Relaxed point defects in BiSbTe3 (P2/m)

Each is one defect in a periodic cell, named by the atoms that it adds and removes. Nearby atoms may have rearranged, and its site needn't be the most stable one. Unless it was free, the lattice is the bulk crystal's, which may come from another functional.

One interstitial Mg atom (Bi10MgSb10Te30), loosely relaxed in r2SCAN+rVV10:
51
Lattice="-7.5208 8.677 -0.001 5.0205 4.3385 10.4199 2.5003 8.677 -10.4188" pbc="T T T"
Te 2.474 8.641 -10.336
Sb 1.258 10.868 -8.307
Bi -2.508 13.021 -8.338
Te 0.089 8.655 -6.631
Te 3.723 10.843 -6.578
Te 0.068 12.999 -6.633
Te -3.748 15.245 -6.637
Te -4.856 13.566 -3.783
Te -1.143 6.476 -3.665
Te -1.239 10.832 -3.69
Te -1.13 15.198 -3.683
Te -1.228 19.518 -3.681
Te 2.39 8.755 -3.566
Te 2.38 12.981 -3.596
Bi -2.49 8.622 -1.999
Bi -2.491 13.049 -1.983
Bi -2.479 17.335 -1.968
Sb 1.274 6.567 -1.862
Sb 1.203 10.852 -1.879
Bi 4.977 12.97 -1.95
Sb 1.234 15.159 -1.888
Mg -6.259 10.844 -1.008
Te -3.684 10.861 0.047
Te -0.027 4.365 0.083
Te -3.798 6.493 0.056
Te -0.033 8.688 0.107
Te 3.748 10.814 0.079
Te -0.013 13.025 0.128
Te -3.744 15.167 0.071
Te 3.787 15.179 0.088
Te -0.021 17.306 0.094
Bi 2.499 4.355 2.112
Sb -1.273 6.574 2.121
Bi 2.497 8.65 2.067
Bi -5 8.711 2.085
Sb 6.263 10.837 2.147
Sb -1.174 10.863 2.134
Bi 2.52 13.017 2.077
Sb -1.217 15.19 2.081
Te 1.135 6.497 3.804
Te -2.429 8.679 3.798
Te 5.091 8.659 3.777
Te 1.295 10.793 3.81
Te -2.444 12.978 3.764
Te 1.232 15.175 3.822
Te 3.389 6.475 6.579
Te 0.063 12.569 6.616
Sb -1.219 15.234 6.684
Te -0.108 8.656 6.837
Bi 2.497 8.673 8.474
Sb -1.271 10.791 8.522

One interstitial Mg atom (Bi10MgSb10Te30, charge +1, atomic moments summing to 0.6 μB), relaxed in r2SCAN+rVV10:
51
Lattice="-7.5208 8.677 -0.001 5.0205 4.3385 10.4199 2.5003 8.677 -10.4188" pbc="T T T"
Te 2.497 8.661 -10.354
Sb 1.266 10.86 -8.313
Bi -2.509 13.02 -8.334
Te 0.092 8.654 -6.63
Te 3.72 10.85 -6.555
Te 0.068 12.987 -6.634
Te -3.775 15.207 -6.606
Te -4.841 13.566 -3.781
Te -1.147 6.481 -3.664
Te -1.231 10.832 -3.694
Te -1.141 15.194 -3.681
Te -1.219 19.511 -3.676
Te 2.399 8.738 -3.573
Te 2.389 12.991 -3.598
Bi -2.477 8.635 -1.984
Bi -2.443 13.033 -1.971
Bi -2.479 17.33 -1.962
Sb 1.213 10.849 -1.889
Bi 4.979 12.948 -1.929
Sb 1.245 15.162 -1.884
Sb 1.253 6.583 -1.844
Mg -6.252 10.843 -1.119
Te -0.007 4.34 0.068
Te -3.802 6.5 0.073
Te 3.77 6.495 0.085
Te -0.031 8.668 0.091
Te -3.714 10.843 0.059
Te 3.746 10.814 0.085
Te -0.012 13.019 0.137
Te 3.789 15.175 0.092
Te -0.015 17.315 0.09
Bi 2.479 4.357 2.109
Sb -1.293 6.56 2.133
Bi 2.475 8.639 2.07
Bi -5.004 8.73 2.131
Sb 6.254 10.835 2.139
Bi 2.537 13.021 2.088
Sb -1.219 15.183 2.072
Sb -1.166 10.871 2.151
Te 1.135 6.498 3.82
Te -2.427 8.666 3.814
Te 5.065 8.667 3.764
Te 1.278 10.813 3.836
Te -2.448 12.969 3.752
Te 1.235 15.172 3.826
Sb -1.221 15.271 6.471
Te 3.406 6.485 6.61
Te 0.045 12.62 6.634
Te -0.098 8.649 6.836
Bi 2.497 8.706 8.504
Sb -1.283 10.774 8.535

One interstitial Mg atom (Bi20MgSb20Te60, charge +2), relaxed in r2SCAN+rVV10:
101
Lattice="10.0211 4.3385 -10.4178 -2.5003 13.0155 10.4188 12.5413 4.3385 10.4209" pbc="T T T"
Te 10.016 4.359 -10.376
Te 7.582 4.354 -6.677
Te 11.206 6.524 -6.609
Te 6.332 6.479 -3.78
Te 13.866 6.53 -3.78
Te 9.951 4.332 -3.736
Te 9.945 8.674 -3.684
Bi 5.012 4.313 -2.057
Sb 8.761 6.501 -2.008
Sb 16.314 6.548 -2.045
Bi 12.534 8.693 -2.021
Sb 8.718 10.801 -1.94
Te 3.749 2.155 0.004
Te 7.507 4.323 -0.012
Te 3.757 6.479 -0.011
Te 11.285 6.501 -0.015
Te 7.518 8.671 -0.011
Te 15.047 8.682 0.015
Te 11.28 10.853 0.018
Te 7.513 13.005 0.043
Te 11.283 15.188 0.044
Sb 13.845 6.552 1.944
Bi 2.502 4.31 2.038
Bi 9.969 4.318 1.992
Sb 6.274 6.472 2.004
Bi 2.493 8.592 1.995
Bi 10.031 8.661 2.025
Sb 6.25 10.806 2.047
Sb 13.803 10.852 2.011
Bi 17.541 8.7 2.052
Sb 21.306 10.858 2.069
Bi 10.016 12.995 2.09
Bi 17.551 13.041 2.061
Sb 6.274 15.181 2.058
Sb 13.813 15.185 2.067
Bi 10.018 17.359 2.087
Te 5.085 4.342 3.715
Te 5.067 8.656 3.704
Te 12.619 8.679 3.688
Te 5.068 13.016 3.716
Te 12.613 13.021 3.738
Te 20.136 13.047 3.726
Te 12.611 17.376 3.742
Te 1.192 6.499 3.77
Te 8.705 6.496 3.755
Te 16.232 6.525 3.756
Te 8.697 10.823 3.784
Te 16.232 10.875 3.784
Te 8.707 15.19 3.813
Te 16.238 15.22 3.785
Te 11.358 10.829 6.612
Te 3.825 15.149 6.636
Te 11.358 15.178 6.609
Te 7.476 4.359 6.718
Te 3.837 6.519 6.666
Te 11.351 6.515 6.651
Te 14.969 8.644 6.697
Te 7.457 8.672 6.706
Te 3.855 10.831 6.656
Te 7.453 12.993 6.679
Te 14.981 12.999 6.679
Te 18.874 15.166 6.668
Te 14.996 17.352 6.707
Te -0.053 8.673 6.796
Bi 10.046 13.01 8.335
Bi 10.048 17.373 8.331
Bi 10.05 4.423 8.427
Sb 6.268 6.544 8.417
Bi 2.573 8.697 8.429
Bi 10.041 8.705 8.383
Sb 13.801 10.833 8.354
Sb 6.281 10.855 8.417
Bi 2.562 12.977 8.416
Bi 17.564 12.993 8.373
Sb 6.251 15.184 8.353
Sb 13.79 15.187 8.364
Bi 17.55 17.293 8.445
Sb 13.74 6.533 8.457
Sb -1.257 10.832 8.682
Te 8.786 6.536 10.432
Te 5.036 8.691 10.433
Te 12.542 8.677 10.421
Te 8.793 10.86 10.417
Te 5.021 13.016 10.419
Te 12.548 12.994 10.38
Te 8.78 15.181 10.378
Te 16.291 15.163 10.409
Te 12.551 17.364 10.379
Te 16.314 19.544 10.434
Sb 11.3 15.198 12.155
Sb 11.344 10.819 12.384
Bi 7.478 13.053 12.422
Sb 3.761 15.176 12.422
Bi 15.055 17.413 12.399
Te 10.09 13.023 14.049
Te 10.094 17.358 14.044
Te 13.757 15.185 14.096
Te 6.187 15.199 14.183
Mg 11.29 15.184 15.626
Te 8.829 15.183 17.167
Te 12.491 17.344 17.211
